Relaxed structures: amorphous SiO2/HfO2 with an oxide layer of 50% Ca and 50% Li

Each slab has the added oxide between SiO2 below and HfO2 above. Learned potentials melted, quenched and relaxed it. DFT then relaxed only its middle, for up to 12 steps.

A slab (Ca4Hf24Li4O102Si24), relaxed in r2SCAN:
158
Lattice="10.5 0 0 0 10.5 0 0 0 28" pbc="T T F"
O 8.064 9.692 5.142
O 6.904 7.275 5.383
O 8.141 2.042 5.583
O 1.143 9.414 5.647
O 1.685 6.778 5.653
O 9.667 7.594 5.657
O 4.306 6.373 5.779
Si 8.178 8.204 5.847
O 1.596 1.596 5.961
O 2.412 4.269 6.021
Si 8.206 0.493 6.137
Si 0.683 7.931 6.181
O 10.346 3.455 6.336
Si 2.838 5.842 6.307
Si 5.647 7.048 6.435
Si 0.858 0.258 6.529
Si 1.409 3.101 6.594
O 9.749 0.4 6.651
Si 8.802 3.103 6.66
O 8.108 4.556 6.835
O 5.045 3.341 6.968
O 6.993 0.261 7.232
O 5.395 8.51 7.165
O 7.948 8.412 7.468
O 6.148 6.028 7.584
O 0.767 7.976 7.811
O 2.857 6.079 7.901
Si 6.639 9.309 7.9
O 8.52 2.298 8.056
O 1.36 10.481 8.052
O 1.627 2.932 8.181
Si 7.375 5.182 8.152
Si 5.118 3.315 8.483
Si 0.899 9.18 8.902
O 8.52 5.881 8.987
O 6.852 3.969 9.086
O 5.752 1.911 9.197
Si 7.345 2.365 9.197
Si 3.628 5.794 9.297
O 4.265 4.303 9.437
Ca 0.097 5.522 9.418
O 6.254 9.244 9.473
Ca 0.319 1.86 9.633
O 4.661 6.978 9.565
O 10.085 9.71 9.742
O 2.033 8.858 9.994
O 8.169 1.763 10.392
O 2.434 5.843 10.376
Si 5.351 8.162 10.421
Li 5.259 0.318 10.541
O 0.225 3.643 10.928
O 4.256 9.127 11.064
O 8.88 7.966 11.264
O 6.351 7.371 11.402
Si 9.75 9.333 11.368
Si 2.497 9.128 11.642
O 0.34 6.127 11.671
O 8.025 5.337 11.923
Si 1.982 6.227 11.904
O 8.926 0.074 12.027
O 6.257 0.744 11.992
Si 7.746 1.24 11.954
Si 7.819 6.967 11.982
O 0.675 9.175 12.071
Si 0.388 4.523 12.257
O 2.647 7.586 12.361
O 2.754 10.426 12.546
O 8.012 2.635 12.736
O 1.96 4.821 12.787
Li 4.553 0.518 13.107
Si 8.233 4.202 13.165
O 9.866 4.29 13.452
O 7.773 7.316 13.549
O 7.356 4.571 14.405
Ca 0.962 10.103 14.416
O 7.265 9.613 14.562
Ca 5.854 6.29 14.715
Si 8.245 8.31 14.78
O 9.809 8.608 14.837
O 5.045 0.725 14.941
O 10.27 1.251 15.029
Li 3.01 3.628 14.952
O 4.357 4.79 15.153
O 4.973 8.459 15.17
Si 5.815 9.845 15.274
Li 7.014 3.09 15.464
O 7.993 7.451 16.138
O 3.253 2.876 16.743
O 8.525 3.028 16.734
O 0.731 9.861 16.792
Hf 9.824 1.345 16.869
O 5.806 2.991 16.902
O 0.606 3.164 16.862
O 0.205 6.471 16.891
O 3.126 6.586 16.871
O 3.41 9.996 16.937
O 5.995 10.029 16.908
O 5.666 6.44 16.956
O 8.675 10.13 16.966
Hf 4.387 4.731 17.11
Hf 9.77 8.404 17.112
Hf 4.493 1.275 17.171
Hf 9.83 4.658 17.184
Hf 4.347 8.167 17.244
O 8.204 4.984 18.312
Hf 1.898 2.945 18.408
Hf 7.135 3.066 18.407
Hf 1.764 6.532 18.385
Hf 7.004 6.629 18.446
Hf 1.917 10.026 18.417
Hf 7.301 10.132 18.487
O 2.883 4.742 18.554
O 8.272 8.222 18.604
O 0.515 1.252 18.733
O 3.063 1.272 18.674
O 8.254 1.391 18.681
O 2.932 8.236 18.733
O 5.725 1.245 18.832
O 0.438 8.271 18.835
O 0.372 4.743 18.878
O 5.713 4.746 18.882
O 5.664 8.262 18.852
O 1.578 3.021 20.52
O 6.833 3.018 20.529
O 1.582 6.517 20.52
O 6.833 6.511 20.525
O 1.578 10.014 20.52
O 6.827 10.021 20.527
O 4.303 3.017 20.714
O 9.554 3.021 20.725
O 4.306 6.517 20.722
O 9.554 6.521 20.717
O 4.302 10.02 20.722
O 9.548 10.018 20.712
Hf 0.163 1.267 21
Hf 5.418 1.27 21.012
Hf 0.169 4.771 21.006
Hf 5.42 4.766 21.008
Hf 0.167 8.271 21.002
Hf 5.416 8.269 21.008
Hf 2.83 3.017 22.104
Hf 8.082 3.018 22.115
Hf 2.83 6.516 22.108
Hf 8.083 6.518 22.11
Hf 2.827 10.017 22.107
Hf 8.081 10.017 22.109
O 1.531 1.267 22.473
O 3.972 1.272 22.533
O 6.784 1.272 22.488
O 9.226 1.263 22.528
O 1.532 4.773 22.483
O 3.974 4.763 22.527
O 6.784 4.767 22.486
O 9.228 4.773 22.533
O 1.535 8.269 22.477
O 3.976 8.267 22.533
O 6.787 8.267 22.479
O 9.229 8.27 22.53

A slab (Ca4Hf24Li4O102Si24), relaxed in r2SCAN:
158
Lattice="10.5 0 0 0 10.5 0 0 0 28" pbc="T T F"
O 3.106 8.949 5.191
O 0.48 10.253 5.221
O 5.95 8.423 5.343
O 4.925 0.256 5.672
O 8.492 9.428 5.779
O 8.967 1.576 5.921
Si 4.584 9.181 5.869
Si 1.683 9.349 5.915
O 7.892 6.78 6.018
Si 9.61 0.079 6.099
Si 7.364 8.308 6.187
O 0.907 7.991 6.308
O 6.48 2.259 6.435
O 8.209 4.13 6.611
O 10.202 5.732 6.73
Si 8.014 2.541 6.843
Si 5.309 1.259 6.876
Si 8.597 5.654 6.962
O 3.987 2.076 7.245
O 2.145 10.183 7.227
Si 0.682 6.831 7.386
O 4.511 8.769 7.464
O 10.131 0.107 7.656
O 2.105 6.207 7.758
O 7.072 8.589 7.77
O 5.833 0.377 8.139
Si 1.116 0.447 8.22
O 1.533 2.036 8.205
O 8.243 2.182 8.415
Si 3.064 2.583 8.443
Si 5.747 9.278 8.409
O 3.358 4.165 8.51
O 8.265 6.064 8.511
O 0.012 7.313 8.791
Si 2.675 5.5 9.078
Si 9.229 6.648 9.621
O 1.308 10.346 9.675
O 3.677 2.016 9.902
O 3.411 6.785 9.906
O 5.569 8.855 9.9
Si 7.889 2.28 10.007
O 6.301 2.091 10.325
O 1.769 4.921 10.301
O 8.152 7.481 10.497
O 8.343 3.69 10.558
O 9.832 5.562 10.6
O 8.756 1.143 10.838
Si 4.867 1.798 11.018
O 9.841 9.14 11.013
Si 0.822 9.736 11.059
Si 3.179 7.516 11.362
Si 5.554 9.297 11.433
O 1.997 8.675 11.494
O 4.868 0.244 11.554
Si 9.373 4.394 11.671
Si 8.522 8.455 11.718
Si 1.802 5.05 11.921
O 7.068 9.24 12.01
O 0.635 0.479 12.11
O 10.154 2.939 12.131
O 4.528 8.163 12.053
Si 9.699 1.367 12.159
O 4.713 2.639 12.424
O 2.727 6.328 12.375
O 2.427 3.717 12.543
O 0.368 5.162 12.644
O 8.263 4.816 12.781
O 8.965 7.956 13.151
Si 3.507 2.936 13.523
O 9.069 1.035 13.583
Li 10.156 6.568 13.644
O 2.676 1.672 14.026
Li 7.35 8.067 14.095
Ca 0.756 3.257 14.236
Li 9.047 9.634 14.281
Ca 1.921 10.083 14.301
Si 8.008 4.895 14.385
O 7.223 6.299 14.703
O 3.686 3.978 14.777
O 7.112 3.72 15.036
O 9.59 4.875 14.991
Ca 4.806 6.77 14.992
Ca 7.453 1.379 15.085
O 0.11 9.137 15.128
O 7.124 9.591 15.101
O 3.304 8.618 15.223
Li 8.752 6.691 15.772
O 1.375 2.833 16.558
O 1.654 5.334 16.837
O 5.043 5.382 16.813
O 5.325 8.02 16.833
O 5.196 0.132 16.886
O 8.688 0.241 16.862
O 5.188 2.832 16.867
O 8.642 2.868 16.896
Hf 3.395 3.966 16.908
O 8.637 8.129 16.903
O 1.746 10.399 16.884
Hf 3.619 9.325 17.016
Hf 10.296 9.412 17.001
Hf 6.929 9.306 17.081
Hf 6.843 4.015 17.2
Hf 10.3 4.091 17.228
O 8.55 5.425 17.166
O 0.185 7.789 18.227
Hf 1.617 1.383 18.344
O 3.269 7.773 18.282
Hf 5.123 1.449 18.426
O 3.275 2.564 18.396
Hf 5.187 6.657 18.427
Hf 8.663 1.484 18.472
Hf 1.725 6.485 18.474
Hf 8.694 6.831 18.513
O 6.897 2.581 18.672
O 10.438 2.618 18.661
O 6.919 7.801 18.71
O 6.934 0.055 18.843
O 3.435 5.233 18.849
O 3.433 0.074 18.878
O 10.399 0.072 18.852
O 6.729 5.256 18.89
O 10.434 5.3 18.909
O 1.649 1.181 20.543
O 5.15 1.181 20.547
O 8.65 1.182 20.547
O 5.15 6.429 20.55
O 8.653 6.433 20.549
O 1.651 6.433 20.552
O 1.653 3.906 20.742
O 5.152 3.902 20.744
O 8.653 3.906 20.747
O 1.653 9.154 20.745
O 5.153 9.152 20.741
O 8.652 9.154 20.743
Hf 3.403 5.02 21.032
Hf 6.903 5.018 21.032
Hf 10.403 5.021 21.034
Hf 3.404 10.267 21.027
Hf 6.904 10.269 21.03
Hf 10.401 10.269 21.028
Hf 1.652 2.431 22.129
Hf 5.152 2.43 22.133
Hf 8.652 2.431 22.133
Hf 1.651 7.683 22.137
Hf 5.152 7.682 22.134
Hf 8.652 7.682 22.134
O 3.402 1.135 22.498
O 6.903 1.135 22.504
O 10.402 1.136 22.5
O 3.404 6.386 22.506
O 6.903 6.386 22.503
O 10.401 6.387 22.508
O 3.402 3.577 22.557
O 6.901 3.576 22.559
O 10.405 3.576 22.557
O 3.403 8.828 22.558
O 6.901 8.827 22.558
O 10.402 8.83 22.557

A slab (Ca4Hf24Li4O102Si24), relaxed in r2SCAN:
158
Lattice="10.5 0 0 0 10.5 0 0 0 28" pbc="T T F"
O 5.563 3.87 5.292
O 8.309 4.967 5.306
O 2.836 3.386 5.526
O 0.028 6.51 5.566
O 0.514 9.245 5.681
O 0.252 3.848 5.79
O 1.137 1.319 5.984
Si 7.028 4.199 5.994
Si 9.777 5.136 6.028
O 6.629 0.207 6.186
O 9.182 0.542 6.205
O 7.637 2.713 6.202
Si 4.324 3.213 6.168
O 4.456 1.588 6.297
Si 1.472 2.885 6.263
O 4.326 9.26 6.345
Si 0.607 7.782 6.396
Si 0.201 0.11 6.517
Si 5.103 0.162 6.738
Si 7.81 1.194 6.702
O 2.194 7.564 6.714
O 6.644 5.121 7.289
Si 3.623 8.075 7.285
O 4.559 6.758 7.498
O 4.365 4.037 7.591
O 9.522 5.233 7.615
O 10.154 7.907 7.719
O 1.792 2.909 7.854
Si 5.218 5.362 8.057
O 0.399 10.289 8.138
O 5.194 0.178 8.346
O 7.838 1.337 8.304
O 3.38 8.829 8.71
Si 10.381 8.952 8.951
Si 9.206 5.099 9.206
O 8.366 3.745 9.315
Si 2.09 2.823 9.421
Si 4.494 9.71 9.448
Si 7.622 2.361 9.515
O 5.555 5.545 9.64
O 3.563 2.169 9.748
O 6.076 2.714 9.724
O 2.324 4.406 9.753
O 8.375 6.399 9.777
O 8.975 8.944 9.776
O 0.991 8.767 10.103
O 5.677 8.793 10.073
O 1.021 2.068 10.292
O 10.398 4.979 10.283
Si 4.771 2.684 10.657
Si 8.638 7.665 10.737
O 8.175 1.624 10.842
O 3.699 10.28 10.754
Si 1.398 4.964 10.923
O 1.828 6.513 11.103
Si 5.521 5.338 11.289
O 4.439 4.096 11.36
Si 0.999 7.817 11.436
Ca 1.378 0.411 11.605
Si 5.827 8.269 11.592
O 9.913 7.481 11.761
O 7.431 8.002 11.778
O 5.149 1.617 11.873
O 5.031 6.874 11.851
Si 4.301 0.25 12.219
Si 8.56 1.315 12.32
O 1.621 4.215 12.322
O 6.616 4.894 12.336
O 9.837 0.452 12.574
O 1.693 8.682 12.566
O 5.359 9.51 12.578
O 3.126 0.625 13.191
O 7.681 1.639 13.55
Li 8.669 7.873 13.753
Si 2.159 4.38 13.891
Ca 5.921 3.057 14.017
O 2.266 6.026 14.063
O 3.693 3.878 14.243
Hf 2.083 7.939 14.467
Li 5.722 9.375 14.622
Li 2.58 1.815 14.703
O 1.09 3.477 14.677
Ca 4.713 6.108 14.783
O 3.969 8.382 14.785
O 7.641 8.919 14.841
Ca 9.309 0.095 14.855
O 0.289 8.653 15.002
O 9.829 1.713 16.277
O 5.514 2.18 16.259
O 2.42 2.121 16.545
O 5.521 4.817 16.451
O 2.246 7.447 16.534
O 9.392 4.496 16.635
O 5.675 7.431 16.558
O 5.657 9.977 16.57
Hf 0.562 3.315 16.736
O 2.349 4.698 16.688
O 2.276 9.932 16.673
Hf 7.334 8.754 16.838
O 9.242 9.671 16.912
Hf 4.029 3.386 16.977
Hf 4.008 8.676 17.014
Hf 0.588 8.758 17.059
Li 7.58 3.511 17.153
O 7.82 7.061 17.777
Hf 5.839 0.908 18.081
Hf 9.334 0.886 18.136
O 7.608 1.889 18.093
Hf 5.803 5.979 18.095
O 0.307 7.096 18.088
Hf 2.326 0.868 18.189
Hf 9.255 5.686 18.201
Hf 2.238 6.007 18.164
O 0.579 2.007 18.4
O 3.991 7.173 18.374
O 4.095 1.998 18.471
O 0.601 4.638 18.625
O 4.087 4.683 18.626
O 7.355 9.887 18.593
O 4.021 9.95 18.609
O 7.443 4.718 18.659
O 0.607 9.978 18.654
O 2.276 0.595 20.282
O 5.781 0.592 20.281
O 9.28 0.596 20.282
O 2.285 5.845 20.295
O 5.784 5.844 20.295
O 9.287 5.849 20.302
O 2.28 3.318 20.487
O 5.783 3.317 20.484
O 9.283 3.321 20.49
O 2.285 8.565 20.479
O 5.783 8.563 20.48
O 9.284 8.568 20.488
Hf 0.533 4.436 20.783
Hf 4.033 4.433 20.776
Hf 7.533 4.436 20.781
Hf 0.535 9.683 20.764
Hf 4.034 9.681 20.762
Hf 7.532 9.681 20.766
Hf 2.28 1.843 21.87
Hf 5.781 1.843 21.869
Hf 9.28 1.843 21.871
Hf 2.286 7.099 21.877
Hf 5.784 7.097 21.878
Hf 9.286 7.1 21.884
O 0.528 0.548 22.239
O 7.53 0.549 22.238
O 4.031 0.55 22.233
O 0.531 2.99 22.304
O 4.031 2.991 22.299
O 7.53 2.99 22.303
O 0.541 5.802 22.259
O 4.036 5.802 22.25
O 7.534 5.802 22.256
O 0.538 8.246 22.297
O 4.035 8.247 22.298
O 7.532 8.245 22.299

A slab (Ca4Hf24Li4O102Si24), relaxed in r2SCAN:
158
Lattice="10.5 0 0 0 10.5 0 0 0 28" pbc="T T F"
O 8.124 0.929 5.214
O 9.106 3.44 5.415
O 7.974 6.078 5.358
O 7.489 8.835 5.431
O 5.513 0.102 5.527
O 0.269 1.223 5.486
Si 9.298 1.867 5.852
Si 7.098 10.354 5.876
O 2.879 0.58 6.027
O 4.642 2.486 6.119
Si 8.251 4.642 6.137
Si 7.268 7.373 6.112
O 5.643 7.14 6.152
O 6.774 4.021 6.337
O 1.047 9.253 6.291
Si 1.318 0.357 6.407
Si 4.408 0.924 6.411
O 4.247 4.987 6.374
O 2.831 7.26 6.47
Si 5.257 3.793 6.806
Si 4.265 6.544 6.794
Si 1.547 7.996 7.197
O 7.22 0.104 7.488
O 9.171 1.807 7.472
O 9.016 5.047 7.526
O 0.276 7.023 7.48
O 8.074 7.434 7.545
O 1.049 0.831 7.944
O 4.71 0.629 8.001
Si 9.333 6.546 8.1
O 5.75 8.758 8.304
O 5.366 3.629 8.418
O 4.401 6.579 8.416
Si 6.03 10.327 8.542
Si 10.263 1.562 8.625
O 2.059 8.61 8.605
O 2.837 3.448 8.978
O 0.248 2.964 9.265
Si 5.211 7.619 9.362
Si 4.324 3.528 9.655
O 9.164 6.554 9.711
O 9.447 0.78 9.811
O 2.759 0.071 10.027
O 6.672 0.34 9.97
Si 1.575 3.502 10.029
O 8.398 8.948 9.992
Si 2.615 8.967 10.096
O 6.515 7.095 10.248
O 4.118 8.303 10.331
O 4.422 2.045 10.43
Si 8.23 10.465 10.471
Si 8.074 7.488 10.591
O 4.535 4.692 10.704
O 1.455 4.928 10.71
Si 3.125 1.24 11.069
O 1.944 2.378 11.194
Ca 0.391 6.699 11.29
O 1.694 8.487 11.302
Li 5.89 1.468 11.444
Li 3.129 5.388 11.595
Li 5.907 4.549 11.842
O 8.15 0.09 12.067
O 8.675 7.371 12.061
O 3.343 0.623 12.515
O 6.118 2.915 12.492
Li 2.024 9.6 12.898
O 2.958 5.75 13.46
O 0.217 6.155 13.462
Si 8.025 0.105 13.711
Si 6.21 2.503 14.022
O 6.722 0.939 14.084
Ca 2.807 2.152 14.058
Hf 9.293 7.519 14.166
O 0.279 9.094 14.239
O 9.339 0.883 14.273
Si 1.519 5.643 14.255
O 7.896 6.154 14.42
O 8.028 9.123 14.376
O 7.373 3.54 14.656
O 1.449 4.105 14.834
O 4.84 2.552 14.864
O 4.696 8.273 14.857
Si 0.042 0.049 14.97
O 1.428 0.777 15.027
Si 7.037 5.051 15.137
O 5.454 5.302 15.057
Hf 3.918 6.529 15.2
O 1.842 6.769 15.404
O 9.62 7.51 16.225
Ca 1.645 8.744 16.555
Hf 5.118 9.079 16.63
O 10.028 10.167 16.569
O 3.496 10.195 16.715
O 3.21 4.994 16.751
O 7.333 5.005 16.763
O 6.853 10.181 16.799
Ca 4.939 3.444 16.918
Hf 1.467 3.774 16.857
O 10.18 4.864 16.896
O 7.02 2.403 16.994
Hf 8.341 8.762 17.139
O 10.472 2.342 17.181
O 3.903 7.48 17.176
O 6.583 7.643 17.195
O 2.742 2.356 17.347
Hf 8.675 3.388 17.394
Hf 10.281 6.229 18.343
O 1.433 7.305 18.317
Hf 3.431 0.783 18.373
Hf 10.217 0.75 18.388
Hf 6.764 0.995 18.396
Hf 3.144 6.113 18.412
Hf 6.93 6.11 18.426
O 5.049 1.982 18.631
O 8.624 7.35 18.651
O 1.524 4.744 18.802
O 5.093 5.224 18.784
O 5.098 9.917 18.82
O 8.622 9.972 18.8
O 1.526 10.373 18.795
O 8.613 2.003 18.863
O 8.531 4.769 18.919
O 3.316 0.717 20.515
O 6.816 0.717 20.517
O 10.316 0.71 20.519
O 3.317 5.968 20.52
O 6.816 5.969 20.523
O 10.32 5.96 20.523
O 3.317 3.442 20.716
O 6.82 3.443 20.711
O 10.318 3.434 20.713
O 3.318 8.69 20.718
O 6.816 8.691 20.716
O 10.317 8.683 20.704
Hf 1.567 4.555 21.005
Hf 5.068 4.559 21.001
Hf 8.571 4.557 21.004
Hf 1.566 9.804 20.997
Hf 5.066 9.807 21.003
Hf 8.568 9.806 20.998
Hf 3.316 1.969 22.101
Hf 6.817 1.973 22.1
Hf 10.316 1.966 22.104
Hf 3.316 7.219 22.107
Hf 6.816 7.222 22.107
Hf 10.317 7.221 22.102
O 1.565 0.674 22.469
O 5.064 0.679 22.472
O 8.566 0.676 22.471
O 1.565 3.116 22.533
O 5.069 3.119 22.525
O 8.567 3.118 22.53
O 1.57 5.926 22.477
O 5.065 5.928 22.475
O 8.567 5.928 22.476
O 1.562 8.368 22.528
O 5.067 8.37 22.535
O 8.571 8.371 22.527

A slab (Ca4Hf24Li4O102Si24), relaxed in r2SCAN:
158
Lattice="10.5 0 0 0 10.5 0 0 0 28" pbc="T T F"
O 7.371 4.934 5.239
O 4.651 5.591 5.21
O 2.756 3.813 5.447
O 6.246 7.569 5.425
O 1.428 1.684 5.486
O 9.384 2.866 5.48
Si 6.162 5.963 5.728
O 9.777 0.232 5.75
O 4.251 1.66 5.912
Si 3.29 5.213 6.029
O 2.093 6.323 6.041
Si 10.389 1.69 6.054
Si 2.782 2.344 6.135
O 6.855 2.518 6.09
Si 8.045 3.649 6.067
O 6.211 10.37 6.051
O 8.3 8.687 6.198
O 0.492 8.458 6.388
Si 6.706 8.83 6.371
Si 5.757 1.38 6.526
Si 9.676 9.382 6.634
Si 1.117 7.121 7.08
O 6.214 5.723 7.333
O 8.59 4.231 7.507
O 3.717 4.89 7.559
O 10.267 6.33 7.566
O 10.495 1.789 7.686
O 2.528 2.356 7.753
O 6.161 8.542 7.868
O 5.701 1.542 8.138
O 9.468 9.701 8.204
Si 9.78 4.975 8.332
O 0.676 4.146 8.37
Si 5.046 5.304 8.365
O 2.06 7.514 8.351
Si 1.121 2.605 8.527
O 4.684 6.695 9.142
Si 5.223 8.243 9.124
O 4.061 9.425 9.217
O 1.487 10.459 9.225
O 5.287 3.953 9.272
Si 5.253 2.296 9.506
Si 10.498 9.676 9.512
Si 3.058 0.083 9.8
O 3.8 1.527 9.796
O 9.143 5.157 9.795
Si 1.775 7.266 9.985
O 0.405 8.193 10.086
O 1.322 2.734 10.165
O 1.689 5.67 10.265
O 6.267 8.281 10.327
O 9.576 10.383 10.647
O 6.191 1.985 10.759
Si 1.549 4.227 11.067
O 2.858 7.884 11.059
Li 7.949 2.412 11.237
Si 9.2 5.066 11.42
O 2.791 10.438 11.425
O 0.104 4.338 11.836
Li 2.081 1.873 11.917
O 9.094 6.601 11.932
Si 6.235 8.3 11.931
O 2.72 3.8 12.032
O 8.089 4.119 12.087
Si 8.889 10.131 12.125
Si 3.24 9.031 12.165
O 7.375 9.456 12.224
O 4.872 9.19 12.268
Ca 5.963 0.82 12.628
O 8.571 1.097 12.698
O 6.234 6.952 12.7
O 9.822 9.035 12.848
O 1.048 6.977 12.945
Si 10.043 7.415 12.968
Ca 6.211 4.862 13.171
O 2.699 9.119 13.66
O 1.404 1.833 13.769
Li 2.554 3.477 13.838
O 6.528 2.611 14.05
Ca 8.877 2.825 14.146
O 4.193 0.958 14.341
O 9.56 7.013 14.502
Hf 2.233 0.434 14.716
O 7.465 5.359 14.993
Ca 1.582 7.506 14.978
O 4.006 3.902 15.17
Hf 5.229 2.251 15.388
Si 8.264 6.717 15.434
O 0.874 9.61 15.405
O 7.614 8.159 15.829
O 8.691 3 16.509
O 6.059 0.836 16.719
O 2.545 6.218 16.669
O 2.179 0.967 16.761
O 8.877 6.026 16.832
Hf 4.033 4.889 16.954
O 5.812 5.898 17.037
O 9.214 0.181 17.135
O 5.688 3.361 17.124
Hf 7.486 4.447 17.23
Hf 7.326 9.675 17.197
Hf 0.696 9.884 17.333
O 0.161 7.99 17.639
O 5.482 8.857 17.705
Li 3.976 9.927 17.817
O 2.441 8.933 18.011
O 3.317 3.564 18.189
Hf 9.246 1.94 18.311
O 0.404 2.988 18.305
Hf 2.129 2.053 18.543
Hf 2.121 7.066 18.468
Hf 5.882 1.84 18.576
Hf 9.298 6.925 18.598
Hf 5.916 7.178 18.571
O 7.799 8.298 18.596
O 7.586 3.103 18.792
O 4.011 6.232 18.93
O 7.377 0.528 18.976
O 0.547 0.558 19.034
O 4.069 0.915 18.995
O 7.534 5.755 19.007
O 0.523 5.932 19.095
O 2.267 1.838 20.681
O 5.761 1.837 20.675
O 9.27 1.84 20.673
O 2.267 7.087 20.678
O 5.764 7.088 20.677
O 9.268 7.09 20.675
O 2.265 4.565 20.871
O 5.762 4.566 20.866
O 9.264 4.568 20.868
O 2.268 9.813 20.869
O 5.763 9.816 20.873
O 9.267 9.819 20.869
Hf 0.518 0.436 21.162
Hf 4.015 0.434 21.166
Hf 7.515 0.433 21.16
Hf 0.514 5.684 21.161
Hf 4.014 5.685 21.162
Hf 7.514 5.685 21.161
Hf 2.264 3.1 22.263
Hf 5.763 3.099 22.256
Hf 9.264 3.098 22.256
Hf 2.265 8.349 22.261
Hf 5.765 8.348 22.261
Hf 9.266 8.351 22.257
O 0.515 1.81 22.633
O 4.016 1.811 22.635
O 7.516 1.81 22.626
O 0.515 7.061 22.629
O 4.014 7.06 22.633
O 7.516 7.06 22.629
O 7.512 4.249 22.682
O 0.512 4.251 22.686
O 4.015 4.252 22.689
O 0.515 9.503 22.687
O 4.013 9.501 22.693
O 7.515 9.501 22.686

A slab (Ca4Hf24Li4O102Si24), relaxed in r2SCAN:
158
Lattice="10.5 0 0 0 10.5 0 0 0 28" pbc="T T F"
O 0.847 8.879 5.178
O 0.932 1.259 5.394
O 0.265 6.257 5.505
O 2.784 7.264 5.52
Si 1.23 7.497 5.948
Si 0.783 10.255 6.029
O 1.045 3.868 6.099
O 5.348 8.243 6.13
O 8.918 4.305 6.167
O 4.71 5.647 6.258
Si 10.377 4.962 6.412
Si 4.135 7.156 6.377
Si 1.398 2.364 6.523
O 9.794 10.191 6.625
O 8.168 1.87 6.749
O 2.973 2.084 6.824
O 4.761 0.127 6.915
O 6.418 3.913 6.945
O 2.071 10.156 7.047
Si 7.937 3.423 7.122
O 7.31 9.97 7.13
Si 5.804 9.42 7.198
Si 8.584 0.428 7.372
Si 3.33 0.616 7.454
Si 5.347 4.935 7.574
O 1.03 7.616 7.578
O 0.608 2.029 7.904
O 3.703 7.353 7.936
O 10.328 5.417 7.974
O 4.253 4.157 8.483
O 5.888 6.121 8.596
O 8.192 3.64 8.695
Si 0.256 6.779 8.743
O 5.713 8.797 8.702
O 9.165 0.664 8.894
Si 4.938 7.411 8.993
O 3.46 0.611 9.061
Si 0.035 1.542 9.332
O 9.373 7.134 9.573
O 1.383 6.89 9.918
O 0.915 0.344 9.982
Si 4.469 3.896 10.07
O 10.409 2.771 10.285
Si 7.675 3.693 10.25
O 6.069 4.059 10.375
Li 7.745 0.561 10.451
Si 4.048 0.939 10.537
O 4.645 7.435 10.587
O 3.851 2.553 10.668
O 3.606 5.048 10.795
O 5.539 0.543 10.882
O 8.523 4.923 10.992
Si 8.995 6.5 11.042
O 7.863 2.437 11.225
Li 5.589 9.23 11.266
O 3.038 0.108 11.535
Si 1.204 7.384 11.462
Si 1.418 10.496 11.465
Si 4.004 6.336 11.663
O 0.967 8.955 11.742
O 7.788 7.244 11.769
O 10.379 6.54 11.941
O 7.806 9.902 11.867
O 2.624 7.048 12.184
Ca 9.837 3.107 12.273
O 0.793 1.072 12.508
Si 7.491 8.595 12.715
O 4.855 5.888 12.93
Ca 6.83 1.154 12.994
Li 6.375 4.832 13.114
O 5.921 8.558 13.062
O 9.143 1.44 13.838
O 8.523 8.423 13.967
Si 0.227 1.17 14.068
O 3.647 2.103 14.155
Ca 4.072 8.049 14.27
Ca 3.703 4.362 14.402
O 6.264 3.466 14.465
O 0.727 2.613 14.706
O 2.733 6.333 14.804
O 0.799 10.355 14.798
O 6.833 0.084 15.046
O 10.297 6.756 15.034
Si 3.589 1.095 15.333
Si 9.12 7.787 15.289
O 4.026 10.054 15.314
Li 8.414 0.932 15.432
Hf 1.423 6.275 16.167
O 7.879 7.295 16.273
O 2.323 1.24 16.435
Hf 6.158 3.194 16.351
O 2.373 4.303 16.369
O 9.732 8.83 16.423
O 4.757 1.536 16.538
O 4.898 4.864 16.596
O 2.015 8.279 16.578
Hf 5.909 10.13 16.609
Hf 0.836 2.976 16.746
O 5.118 8.116 16.692
O 10.129 1.204 16.787
O 10.387 4.737 16.751
Hf 0.925 9.991 16.787
O 7.39 1.794 17.076
O 7.417 4.608 17.067
Hf 6.215 6.383 17.227
O 7.534 9.835 17.935
Hf 3.46 4.612 18.145
O 2.437 6.377 18.064
Hf 3.445 8.241 18.111
Hf 9.024 4.958 18.209
Hf 8.759 8.224 18.213
Hf 8.792 1.086 18.252
Hf 3.475 1.292 18.288
O 2.176 2.914 18.431
O 2.317 10.041 18.355
O 4.824 3.023 18.648
O 9.768 3.018 18.609
O 10.108 6.645 18.619
O 4.81 10.108 18.574
O 4.831 6.493 18.703
O 7.544 6.606 18.679
O 10.071 9.925 18.672
O 3.649 1.283 20.317
O 8.896 1.281 20.314
O 3.644 4.774 20.319
O 8.893 4.774 20.321
O 3.647 8.274 20.32
O 8.895 8.271 20.319
O 0.921 1.277 20.514
O 6.173 1.276 20.509
O 0.919 4.776 20.522
O 6.17 4.775 20.516
O 0.921 8.274 20.517
O 6.171 8.275 20.514
Hf 5.055 3.025 20.802
Hf 10.306 3.026 20.806
Hf 5.056 6.523 20.803
Hf 10.306 6.525 20.809
Hf 5.059 10.026 20.803
Hf 10.309 10.026 20.801
Hf 2.393 1.276 21.901
Hf 7.643 1.276 21.898
Hf 2.392 4.774 21.906
Hf 7.641 4.774 21.904
Hf 2.392 8.274 21.904
Hf 7.641 8.274 21.902
O 1.244 3.024 22.333
O 3.684 3.025 22.276
O 6.494 3.024 22.327
O 8.935 3.024 22.278
O 1.243 6.527 22.337
O 3.683 6.524 22.274
O 6.493 6.526 22.33
O 8.933 6.525 22.279
O 1.246 10.026 22.327
O 3.686 10.028 22.273
O 6.496 10.027 22.327
O 8.935 10.028 22.268
